Relaxed surfaces of CdZn2Sn3N6 (I-42d)

Miller indices refer to the conventional cell with roughly a = 4.8 Å, c = 28.8 Å. A slab's termination, or an adsorbate's site, needn't be the most stable one. Unless it was free, the lattice is the bulk crystal's, which may come from another functional.

A (114) slab (8 Cd, 48 N, 24 Sn and 16 Zn atoms), relaxed in r2SCAN+rVV10 with the first 37 atoms held:
96
Lattice="6.8318 0 0 3.4159 15.975 0 0 0 26.2742" pbc="T T F"
N 6.732 4.054 10.823
N 3.516 4.039 10.855
N 5.142 1.015 11.184
Zn 5.124 13.088 11.338
Sn 8.54 13.06 11.325
N 1.69 0.93 11.365
Cd 3.416 10.132 11.829
Sn 6.832 10.132 11.829
N 3.408 14.122 11.836
N 6.84 14.129 11.822
Sn 1.708 7.204 12.333
Zn 5.124 7.176 12.32
N 5.224 11.311 12.367
N 8.44 11.296 12.399
N 6.814 8.272 12.728
Sn 6.832 4.342 12.869
Zn 3.416 4.37 12.882
N 3.434 8.187 12.909
Sn 1.708 1.414 13.373
Cd 5.124 1.414 13.373
N 1.7 5.411 13.366
N 5.132 5.404 13.38
N 3.316 2.593 13.911
N 6.932 2.578 13.943
Zn 6.832 14.433 13.864
Sn 3.416 14.461 13.877
N 5.142 15.53 14.272
Sn 5.124 11.599 14.412
Zn 8.54 11.627 14.426
N 8.522 15.444 14.453
Sn 3.416 8.671 14.917
Cd 6.832 8.671 14.917
N 3.424 12.668 14.909
N 6.824 12.661 14.924
Zn 1.708 5.715 15.407
Sn 5.124 5.743 15.421
N 8.64 9.85 15.455
Sn 1.8 4.244 6.713
Sn 6.794 1.303 7.278
Cd 4.914 4.255 7.307
N 5.913 8.004 7.297
N 6.309 6.913 7.45
N 3.196 5.474 7.669
N 6.667 5.815 7.707
N 1.685 2.501 7.923
Zn 3.354 1.483 8.071
Sn 5.12 14.494 8.082
N 5.155 2.373 8.253
Sn 3.355 11.672 8.292
Zn 8.628 14.692 8.646
N 3.486 15.666 8.719
N 6.841 15.589 8.754
Cd 6.77 11.761 8.897
N 4.921 12.773 9.299
N 8.63 12.792 9.261
Sn 5.085 8.701 9.354
N 3.375 9.775 9.475
Zn 8.569 8.729 9.553
Sn 3.328 5.735 9.695
N 6.84 9.69 9.754
Cd 1.678 2.847 10.149
Zn 6.759 5.867 10.056
N 5.035 6.861 10.231
Sn 5.13 2.861 10.286
N 1.662 6.866 10.25
Zn 3.449 15.899 10.76
Sn 6.815 15.916 10.829
N 5.04 9.813 15.396
N 3.398 6.797 15.83
Sn 3.429 2.905 15.929
Zn 6.849 2.899 15.948
N 6.87 6.681 15.937
N 1.706 3.91 16.42
N 5.146 3.917 16.403
Cd 5.037 15.82 16.5
Sn 8.485 15.816 16.522
N 3.468 1.119 17.006
N 6.649 1.121 16.998
Zn 3.376 12.938 17.049
Sn 6.834 12.956 17.047
N 5.05 13.88 17.349
N 8.543 14.025 17.441
Zn 5.13 10.111 17.551
Sn 8.524 10.076 17.579
N 3.454 11.098 17.68
N 6.802 11.099 17.843
Sn 6.86 7.157 18.008
N 5.196 8.284 18.185
Cd 3.439 7.095 18.332
Zn 5.151 4.505 18.39
Sn 1.752 4.346 18.488
N 8.476 8.261 18.47
Zn 2.486 1.673 18.556
N 6.841 5.259 18.916
Sn 6.547 1.662 18.989
N 3.501 5.023 19.125

A (110) slab (6 Cd, 36 N, 18 Sn and 12 Zn atoms), relaxed in r2SCAN+rVV10:
72
Lattice="6.8318 0 0 -3.4159 14.4405 0 0 0 23.1193" pbc="T T F"
N 5.164 5.746 7.013
N 1.672 1.358 7.229
N 1.768 10.874 7.227
N 5.207 1.259 7.326
N 1.662 5.905 7.343
Cd 3.394 0.135 7.351
Sn 3.423 4.918 7.439
N -1.692 10.728 7.38
Sn 0.079 0.235 7.469
Zn -0.024 4.919 7.539
Sn 0.11 9.843 7.495
Zn 3.384 9.911 7.559
Cd 5.114 7.15 8.789
N 3.397 13.11 8.82
Zn 1.705 11.994 8.935
Zn 1.696 2.419 8.963
Sn 5.095 2.423 9.01
N 3.373 3.558 8.997
Sn 1.705 7.183 8.969
N 0.07 8.432 9.004
N 3.327 8.455 8.984
Sn -1.697 12.003 9.002
N -0.008 3.554 9.05
N 0.023 13.135 9.086
N 1.711 5.897 10.614
N 1.793 1.244 10.687
N 5.011 1.267 10.745
Zn 3.402 4.748 10.719
Sn -0.011 4.752 10.743
Zn -0.018 9.646 10.714
Sn 3.417 9.606 10.717
N -1.726 10.812 10.714
N 1.711 10.792 10.677
Sn -0.006 14.403 10.744
Cd 3.392 14.406 10.709
N 5.101 5.906 10.75
Sn 1.709 2.386 12.402
Zn 5.106 2.426 12.405
N 0.003 3.572 12.443
N 3.398 3.592 12.405
Cd 1.685 7.186 12.41
Sn 5.117 7.183 12.375
N -0.113 8.488 12.374
N 3.501 8.464 12.432
Zn -1.722 11.968 12.4
Sn 1.697 11.972 12.376
N -0.023 13.126 12.369
N 3.419 13.117 12.506
N 5.147 5.914 14.033
N 1.619 1.234 14.135
N 5.194 1.212 14.116
Sn 3.427 4.783 14.117
Sn -0.029 9.643 14.109
N -1.751 10.778 14.122
N 1.7 10.775 14.069
Zn -0.002 4.773 14.184
Zn 3.404 9.64 14.157
Sn 3.413 14.403 14.151
N 1.689 5.89 14.299
Cd -0.01 14.371 14.33
Sn 5.234 2.623 15.624
Zn 1.676 2.69 15.56
Zn 1.684 12.139 15.58
N 3.432 3.507 15.74
Sn 1.787 7.456 15.65
Sn -1.701 12.138 15.68
Cd -1.73 7.355 15.768
N 0.083 8.479 15.793
N 3.369 13.126 15.777
N 0.06 3.654 15.892
N 3.38 8.579 15.891
N 0.04 12.966 16.107

A (106) slab (14 Cd, 84 N, 42 Sn and 28 Zn atoms), relaxed in r2SCAN+rVV10:
168
Lattice="4.8308 0 0 0 40.9174 0 0 0 24.8582" pbc="T T F"
N 0.963 5.127 7.056
N 0.995 15.258 7.095
N 1.27 1.711 7.202
N 1.405 29.032 7.21
N 1.169 35.704 7.221
Cd 0.16 37.642 7.232
N 1.291 39.41 7.182
N 1.152 11.896 7.346
N 1.197 25.35 7.313
Cd 0.237 27.235 7.295
N 1.158 32.317 7.253
Sn 0.15 3.298 7.419
N 1.158 8.566 7.4
N 1.229 18.666 7.443
Zn 0.283 0.081 7.517
Sn 0.116 6.867 7.528
Zn 0.235 13.558 7.529
N 1.101 22.052 7.477
Sn 0.193 30.55 7.453
Sn 0.146 34.013 7.465
Sn 0.141 16.953 7.554
Zn 0.198 23.788 7.645
Zn 0.203 10.285 7.665
Sn 0.145 20.323 7.7
N 3.432 34.045 8.802
Zn 2.406 1.646 8.9
Cd 2.357 5.091 8.925
Cd 2.361 15.298 8.921
Sn 2.387 25.556 8.931
Zn 2.419 32.29 8.931
Sn 2.387 35.85 8.888
Sn 2.397 39.252 8.867
N 3.622 0.013 8.952
N 3.616 3.304 8.977
Sn 2.384 11.915 8.951
N 3.664 13.534 9.041
N 3.522 23.803 8.957
N 3.561 27.266 9.048
Zn 2.406 28.934 8.991
N 3.595 30.645 8.958
N 3.563 37.519 8.976
N 3.613 6.904 9.07
Sn 2.39 8.569 9.069
N 3.593 10.217 9.07
N 3.637 17.135 9.131
N 3.54 20.371 9.147
Sn 2.397 22.108 9.087
Zn 2.394 18.7 9.201
N 1.119 1.687 10.557
N 1.238 32.257 10.62
Cd 4.797 34.088 10.65
N 1.234 35.907 10.617
Zn 4.816 37.562 10.626
N 1.22 39.203 10.638
Sn 4.787 3.375 10.71
Zn 4.811 10.205 10.744
N 1.123 11.883 10.66
Sn 4.812 27.237 10.715
N 1.179 28.94 10.695
Sn 4.802 30.607 10.681
Sn 4.817 40.863 10.651
N 1.081 5.119 10.777
Zn 4.797 6.837 10.809
N 1.171 8.495 10.755
Sn 4.807 13.596 10.77
N 1.154 18.686 10.841
N 1.223 21.989 10.807
Cd 4.825 23.879 10.78
N 1.315 25.656 10.757
N 1.151 15.307 10.871
Sn 4.79 16.983 10.871
Zn 4.808 20.376 10.857
N 3.504 30.639 12.278
Sn 2.373 32.359 12.349
Sn 2.374 35.823 12.335
N 3.594 37.488 12.308
Zn 2.378 39.174 12.318
Cd 2.385 1.65 12.393
N 3.658 3.492 12.424
Sn 2.363 5.094 12.409
N 3.556 6.789 12.429
Sn 2.363 8.484 12.449
N 3.658 10.086 12.435
N 3.509 20.406 12.416
N 3.634 27.248 12.429
Zn 2.388 28.886 12.38
N 3.509 34.09 12.442
N 3.67 40.761 12.367
Cd 2.385 11.928 12.465
N 3.67 13.735 12.491
Zn 2.378 15.321 12.54
Sn 2.374 18.672 12.523
Sn 2.373 22.136 12.509
Zn 2.388 25.609 12.478
N 3.594 17.007 12.55
N 3.504 23.857 12.58
Zn 4.797 6.741 14.05
Zn 4.808 34.119 14.001
N 1.154 35.809 14.017
Sn 4.79 37.512 13.987
N 1.151 39.188 13.988
Zn 4.811 3.373 14.114
N 1.171 5.083 14.103
N 1.081 8.459 14.082
Sn 4.787 10.203 14.148
Sn 4.812 27.258 14.143
N 1.315 28.84 14.101
Cd 4.825 30.616 14.078
N 1.223 32.506 14.051
Sn 4.807 40.9 14.088
N 1.123 1.695 14.198
Sn 4.817 13.632 14.207
N 1.22 15.293 14.221
Zn 4.816 16.933 14.232
N 1.234 18.589 14.241
Cd 4.797 20.408 14.209
N 1.238 22.238 14.238
Sn 4.802 23.888 14.177
N 1.179 25.556 14.163
N 1.119 11.891 14.301
N 3.54 34.125 15.711
Zn 2.394 35.795 15.657
N 3.637 37.36 15.727
N 3.664 0.044 15.817
N 3.593 3.361 15.788
Sn 2.39 5.009 15.789
N 3.613 6.674 15.789
N 3.561 27.229 15.81
Sn 2.397 32.387 15.771
Sn 2.384 1.663 15.907
Cd 2.357 8.487 15.933
N 3.616 10.274 15.881
N 3.622 13.565 15.906
N 3.563 16.976 15.882
Zn 2.419 22.205 15.927
N 3.595 23.85 15.9
Zn 2.406 25.562 15.867
Sn 2.387 28.939 15.927
N 3.522 30.692 15.901
Cd 2.361 39.198 15.937
Zn 2.406 11.932 15.958
Sn 2.397 15.244 15.991
Sn 2.387 18.646 15.97
N 3.432 20.451 16.056
Zn 0.203 3.293 17.193
Zn 0.198 30.707 17.213
Sn 0.145 34.172 17.158
Zn 0.235 0.02 17.329
Sn 0.116 6.711 17.331
Zn 0.283 13.497 17.341
Sn 0.141 37.543 17.304
Sn 0.15 10.28 17.439
Sn 0.146 20.482 17.393
Sn 0.193 23.946 17.405
N 1.101 32.444 17.381
N 1.229 35.829 17.416
N 1.152 1.682 17.512
N 1.158 5.012 17.458
N 1.197 29.145 17.546
Cd 0.16 16.854 17.626
N 1.169 18.792 17.638
N 1.158 22.178 17.605
N 1.405 25.463 17.648
Cd 0.237 27.26 17.563
N 1.27 11.867 17.656
N 1.291 15.086 17.676
N 0.963 8.451 17.803
N 0.995 39.238 17.763

A (118) slab (10 Cd, 60 N, 30 Sn and 20 Zn atoms), relaxed in r2SCAN+rVV10 with the first 48 atoms held:
120
Lattice="6.8318 0 0 3.4159 19.8802 0 0 0 26.4489" pbc="T T F"
Zn 3.416 6.902 10.912
Sn 6.832 6.925 10.933
N 1.608 2.028 11.027
N 5.224 2.052 11.001
N 3.408 4.889 11.369
N 6.84 4.9 11.358
Sn 1.708 9.865 11.364
Cd 5.124 9.865 11.364
N 1.726 7.818 11.641
N 5.106 7.681 11.786
Zn 3.416 12.827 11.815
Sn 6.832 12.805 11.794
N 3.316 10.818 12.241
Zn 5.124 15.668 12.152
Sn 8.54 15.691 12.174
N 6.932 10.794 12.267
N 5.132 13.655 12.61
N 8.532 13.666 12.598
Cd 3.416 18.631 12.604
Sn 6.832 18.631 12.604
N 6.814 16.584 12.881
Sn 5.124 1.691 13.035
N 3.434 16.447 13.026
Zn 1.708 1.713 13.056
Sn 3.416 4.577 13.414
Zn 6.832 4.554 13.393
N 5.224 19.585 13.482
N 8.44 19.56 13.508
N 3.424 2.552 13.839
Cd 1.708 7.517 13.845
Sn 5.124 7.517 13.845
N 6.824 2.541 13.851
N 5.142 5.47 14.122
N 1.69 5.333 14.267
Sn 3.416 10.457 14.275
Zn 6.832 10.479 14.296
Zn 8.54 13.321 14.634
N 3.516 8.446 14.749
N 6.732 8.471 14.723
Sn 5.124 13.343 14.655
N 5.116 11.319 15.08
N 8.548 11.308 15.091
Sn 3.416 16.283 15.085
Cd 6.832 16.283 15.085
N 3.398 14.236 15.363
N 6.85 14.099 15.508
Sn 5.124 19.223 15.516
Zn 8.54 19.246 15.537
N 5.41 17.291 5.681
N 5.585 17.965 6.576
Sn 5.192 0.333 7.051
Sn 3.459 3.656 7.328
N 5.829 18.687 7.537
Zn 1.889 0.823 7.605
Sn 5.234 6.444 7.664
N 3.639 1.566 7.831
Cd 6.767 3.472 7.87
N 6.886 1.262 8.028
N 3.284 17.226 8.331
Sn 5.189 12.446 8.412
N 1.816 4.39 8.519
N 5.003 4.51 8.527
Zn 1.758 6.351 8.484
Sn 3.483 9.222 8.686
N 3.495 7.226 8.822
Zn 6.805 9.223 8.783
N 6.868 7.268 8.873
N 5.164 10.285 9.007
Cd 8.608 12.334 9.055
N 8.546 10.106 9.232
Sn 3.386 15.337 9.205
Sn 4.991 17.951 9.535
N 3.598 13.28 9.601
N 6.718 13.098 9.735
Zn 8.627 17.903 9.683
Zn 6.751 15.072 9.754
Cd 3.453 1.074 10.079
Sn 6.823 1.116 10.147
N 8.454 15.904 10.158
N 5.121 15.975 10.173
N 6.822 18.733 10.43
N 3.413 18.995 10.44
Zn 5.105 4.084 10.521
Sn 1.723 4.018 10.568
Zn 3.405 2.182 15.872
Sn 6.829 2.238 15.911
N 5.037 17.222 15.925
N 8.643 17.261 15.909
N 3.414 0.217 16.291
N 6.821 0.22 16.266
Sn 1.731 5.185 16.307
Cd 5.081 5.181 16.302
N 1.721 3.148 16.63
N 5.092 3.003 16.7
Sn 6.805 8.159 16.836
Zn 3.387 8.173 16.86
N 3.296 6.123 17.248
N 6.925 6.086 17.216
Zn 5.146 10.942 17.214
Sn 8.508 10.983 17.198
N 5.056 8.985 17.387
N 1.703 8.964 17.454
Sn 6.845 13.924 17.617
N 3.469 11.775 17.712
Cd 3.44 13.896 17.723
N 6.787 11.891 17.815
Zn 5.123 16.945 18.04
Sn 8.519 16.914 18.018
N 5.208 15.026 18.116
N 8.465 14.916 18.326
Zn 3.417 19.821 18.402
Sn 6.838 19.822 18.411
N 3.452 17.87 18.462
N 6.801 17.814 18.607
Sn 4.937 2.838 18.793
Zn 6.831 4.974 18.801
Cd 1.763 2.923 18.932
N 1.661 0.823 18.954
N 5.159 0.848 19.045
Sn 3.407 5.684 19.266

A (116) slab (8 Cd, 48 N, 24 Sn and 16 Zn atoms), relaxed in r2SCAN+rVV10 with the first 48 atoms held:
96
Lattice="6.8318 0 0 0 17.7072 0 0 0 23.534" pbc="T T F"
Sn 0 1.94 10.022
Zn 3.416 1.966 10.04
Zn 5.124 4.826 9.976
Sn 1.708 4.852 9.994
Sn 0 7.823 10.008
Cd 3.416 7.823 10.008
Sn 1.708 10.794 10.022
Zn 5.124 10.819 10.04
Sn 0 13.705 9.994
Zn 3.416 13.68 9.976
Sn 1.708 16.676 10.008
Cd 5.124 16.676 10.008
N 6.814 5.835 10.569
N 1.726 14.689 10.569
N 3.316 0.037 10.743
N 1.7 2.906 10.698
N 5.132 2.897 10.711
N 3.434 5.72 10.732
N 5.224 8.89 10.743
N 0.008 11.76 10.698
N 3.408 11.751 10.711
N 5.106 14.573 10.732
N 0.1 0.016 10.773
N 1.608 8.869 10.773
Zn 1.708 2.849 12.761
Sn 5.124 2.875 12.779
Cd 0 5.846 12.794
Sn 3.416 5.846 12.794
Zn 1.708 8.842 12.826
Sn 5.124 8.817 12.808
Zn 0 11.703 12.761
Sn 3.416 11.728 12.779
Cd 1.708 14.699 12.794
Sn 5.124 14.699 12.794
Zn 0 17.696 12.826
Sn 3.416 17.671 12.808
N 3.398 3.858 13.355
N 5.142 12.712 13.355
N 1.716 0.92 13.496
N 5.116 0.929 13.484
N 0.018 3.743 13.518
N 1.808 6.913 13.529
N 3.424 9.783 13.484
N 6.824 9.774 13.496
N 1.69 12.596 13.518
N 6.732 15.767 13.529
N 5.024 6.893 13.558
N 3.516 15.746 13.558
Sn 5.215 0.992 6.808
Sn 5.202 6.909 6.781
Sn 3.325 9.845 6.808
Sn 3.338 15.763 6.781
Cd 1.722 0.949 7.401
Sn 3.505 3.897 7.447
Cd 6.818 9.802 7.401
Sn 5.035 12.751 7.447
Zn 6.814 3.966 7.609
Zn 1.829 6.939 7.575
Zn 1.725 12.819 7.609
Zn 6.711 15.792 7.575
N 3.501 7.893 7.703
N 5.039 16.746 7.703
N 1.746 4.904 7.845
N 6.794 13.758 7.845
N 3.574 1.953 7.934
N 6.746 2.04 7.937
N 5.153 4.98 7.86
N 0.044 7.69 7.921
N 4.966 10.807 7.934
N 1.794 10.893 7.937
N 3.386 13.833 7.86
N 1.664 16.543 7.921
Sn 1.68 0.888 15.622
Zn 5.155 0.865 15.601
Sn 0.017 3.838 15.636
Sn 0.028 9.741 15.622
Zn 3.385 9.719 15.601
Sn 1.691 12.691 15.636
Sn 1.698 6.82 15.66
Zn 5.138 6.872 15.7
Sn 0.01 15.673 15.66
Zn 3.402 15.725 15.7
Cd 3.456 3.827 15.766
Cd 5.084 12.681 15.766
N 3.48 1.724 16.023
N 5.218 4.981 16.015
N 3.464 7.807 15.958
N 5.06 10.577 16.023
N 3.322 13.834 16.015
N 5.076 16.661 15.958
N 6.787 1.854 16.109
N 6.815 7.781 16.115
N 1.752 10.708 16.109
N 1.725 16.635 16.115
N 1.644 4.884 16.225
N 0.064 13.737 16.225
